Relaxed structures from a DFT study of P at the Σ11 (113)[1-10] symmetric tilt grain boundary in fcc Cu

They can include metastable forms and reference structures, such as a clean host or a free molecule. Learned potentials proposed many of the starting structures, and made any amorphous part.

A slab (Cu176P), relaxed in r2SCAN with the first 24 atoms held:
177
Lattice="5.0567 -8.3857 0 5.0567 8.3857 0 0 0 35.59" pbc="T T F"
Cu 3.157 -3.975 16.061
Cu 5.686 -3.975 16.061
Cu 1.893 0.218 16.061
Cu 4.422 0.218 16.061
Cu 6.95 0.218 16.061
Cu 9.479 0.218 16.061
Cu 3.157 4.411 16.061
Cu 5.686 4.411 16.061
Cu 5.686 -6.247 17.254
Cu 1.893 -2.054 17.254
Cu 4.422 -2.054 17.254
Cu 6.95 -2.054 17.254
Cu 3.158 2.139 17.254
Cu 5.686 2.139 17.254
Cu 8.214 2.139 17.254
Cu 4.422 6.332 17.254
Cu 3.157 -3.977 18.452
Cu 5.686 -3.977 18.452
Cu 1.893 0.216 18.452
Cu 4.422 0.216 18.452
Cu 6.95 0.216 18.452
Cu 9.479 0.216 18.452
Cu 3.157 4.409 18.452
Cu 5.686 4.409 18.452
P 5.715 -6.175 5.682
Cu 4.43 -4.414 6.429
Cu 6.997 -4.413 6.43
Cu 0.656 -0.061 6.429
Cu 3.208 -0.215 6.495
Cu 5.713 -0.189 6.502
Cu 8.217 -0.217 6.495
Cu 4.463 4.029 6.513
Cu 6.961 4.029 6.512
Cu 3.2 -2.485 7.42
Cu 5.713 -2.481 7.418
Cu 8.224 -2.484 7.421
Cu 5.711 5.988 7.371
Cu 4.362 -6.67 7.478
Cu 2.004 1.715 7.481
Cu 4.476 1.726 7.451
Cu 6.946 1.726 7.452
Cu 1.913 -0.59 8.55
Cu 9.507 -0.59 8.548
Cu 3.174 -4.755 8.563
Cu 5.709 -4.767 8.568
Cu 4.442 -0.579 8.559
Cu 6.978 -0.579 8.558
Cu 3.187 3.631 8.563
Cu 5.71 3.628 8.566
Cu 5.706 -7.051 9.625
Cu 1.908 -2.843 9.62
Cu 4.443 -2.848 9.612
Cu 6.972 -2.848 9.612
Cu 3.184 1.344 9.634
Cu 5.707 1.346 9.647
Cu 8.229 1.344 9.633
Cu 4.449 5.541 9.619
Cu 4.439 -5.135 10.708
Cu 6.967 -5.135 10.709
Cu 0.647 -0.94 10.715
Cu 3.175 -0.944 10.709
Cu 5.703 -0.938 10.704
Cu 8.232 -0.944 10.71
Cu 4.44 3.257 10.716
Cu 6.966 3.256 10.715
Cu 3.172 -3.223 11.777
Cu 5.699 -3.223 11.775
Cu 1.906 0.967 11.783
Cu 4.433 0.968 11.791
Cu 6.963 0.967 11.792
Cu 9.49 0.967 11.783
Cu 3.169 5.163 11.777
Cu 5.699 5.166 11.783
Cu 5.695 -5.516 12.872
Cu 1.904 -1.321 12.874
Cu 4.434 -1.323 12.872
Cu 6.957 -1.322 12.871
Cu 3.165 2.873 12.871
Cu 5.695 2.873 12.874
Cu 8.225 2.872 12.871
Cu 4.43 7.064 12.874
Cu 4.429 -3.605 13.925
Cu 6.955 -3.604 13.925
Cu 0.635 0.589 13.929
Cu 3.162 0.59 13.93
Cu 5.691 0.587 13.931
Cu 8.221 0.589 13.929
Cu 4.426 4.783 13.927
Cu 6.957 4.783 13.927
Cu 4.425 -5.892 15.049
Cu 3.163 -1.699 15.046
Cu 5.689 -1.701 15.049
Cu 8.216 -1.7 15.045
Cu 1.897 2.494 15.049
Cu 4.424 2.494 15.044
Cu 6.955 2.494 15.045
Cu 5.689 6.685 15.048
Cu 4.425 -5.894 19.462
Cu 3.161 -1.701 19.462
Cu 5.689 -1.702 19.462
Cu 8.217 -1.702 19.461
Cu 1.896 2.491 19.461
Cu 4.426 2.491 19.461
Cu 6.952 2.491 19.462
Cu 5.689 6.684 19.46
Cu 4.428 -3.606 20.587
Cu 6.957 -3.606 20.587
Cu 0.636 0.587 20.587
Cu 3.164 0.588 20.588
Cu 5.693 0.587 20.586
Cu 8.221 0.587 20.587
Cu 4.428 4.78 20.587
Cu 6.956 4.78 20.586
Cu 5.696 -5.517 21.635
Cu 1.902 -1.324 21.634
Cu 4.431 -1.324 21.634
Cu 6.96 -1.324 21.635
Cu 3.167 2.868 21.634
Cu 5.695 2.869 21.636
Cu 8.223 2.868 21.634
Cu 4.431 7.061 21.634
Cu 3.17 -3.226 22.734
Cu 5.698 -3.226 22.734
Cu 1.906 0.967 22.734
Cu 4.435 0.967 22.733
Cu 6.963 0.966 22.733
Cu 9.491 0.966 22.734
Cu 3.17 5.159 22.734
Cu 5.698 5.16 22.733
Cu 4.438 -5.135 23.797
Cu 6.967 -5.135 23.797
Cu 0.646 -0.941 23.797
Cu 3.174 -0.941 23.797
Cu 5.703 -0.942 23.797
Cu 8.232 -0.942 23.797
Cu 4.438 3.251 23.798
Cu 6.967 3.251 23.798
Cu 5.707 -7.042 24.887
Cu 1.915 -2.85 24.886
Cu 4.443 -2.85 24.886
Cu 6.972 -2.85 24.886
Cu 3.179 1.343 24.886
Cu 5.707 1.343 24.886
Cu 8.236 1.343 24.886
Cu 4.443 5.536 24.886
Cu 3.183 -4.762 25.962
Cu 5.711 -4.762 25.961
Cu 1.919 -0.569 25.962
Cu 4.447 -0.569 25.961
Cu 6.976 -0.569 25.961
Cu 9.504 -0.569 25.962
Cu 3.182 3.624 25.962
Cu 5.711 3.624 25.962
Cu 4.449 -6.686 27.033
Cu 3.185 -2.493 27.033
Cu 5.714 -2.493 27.033
Cu 8.242 -2.493 27.033
Cu 1.922 1.7 27.033
Cu 4.449 1.7 27.032
Cu 6.978 1.7 27.033
Cu 5.714 5.892 27.033
Cu 4.452 -4.375 28.157
Cu 6.98 -4.375 28.157
Cu 0.659 -0.182 28.157
Cu 3.188 -0.182 28.157
Cu 5.716 -0.182 28.155
Cu 8.245 -0.182 28.157
Cu 4.452 4.011 28.157
Cu 6.98 4.011 28.157
Cu 5.716 -6.28 29.084
Cu 1.924 -2.087 29.084
Cu 4.451 -2.087 29.084
Cu 6.98 -2.087 29.083
Cu 3.187 2.106 29.084
Cu 5.716 2.106 29.084
Cu 8.245 2.106 29.084
Cu 4.452 6.299 29.083
